Relaxed crystal structures

InTe2 (Cmcm), relaxed in r2SCAN+rVV10:
{"group": "Cmcm", "cell": {"a": 4.268, "b": 14.565, "c": 5.943}, "sites": [["In", "4c", 0, 0.1635, 0.25], ["Te", "4c", 0, 0.5165, 0.25], ["Te", "4c", 0, 0.8053, 0.25]]}

SrTe2 (I4/mcm), relaxed in r2SCAN+rVV10:
{"group": "I4/mcm", "cell": {"a": 7.025, "c": 8.377}, "sites": [["Sr", "4a", 0, 0, 0.25], ["Te", "8h", 0.1403, 0.6403, 0]]}

SrTe2 (Pa-3), relaxed in r2SCAN+rVV10:
{"group": "Pa-3", "cell": {"a": 7.852}, "sites": [["Sr", "4a", 0, 0, 0], ["Te", "8c", 0.3982, 0.3982, 0.3982]]}

SrTe2 (I4/mcm), relaxed in r2SCANh:
{"group": "I4/mcm", "cell": {"a": 7.06, "c": 8.452}, "sites": [["Sr", "4a", 0, 0, 0.25], ["Te", "8h", 0.1391, 0.6391, 0]]}
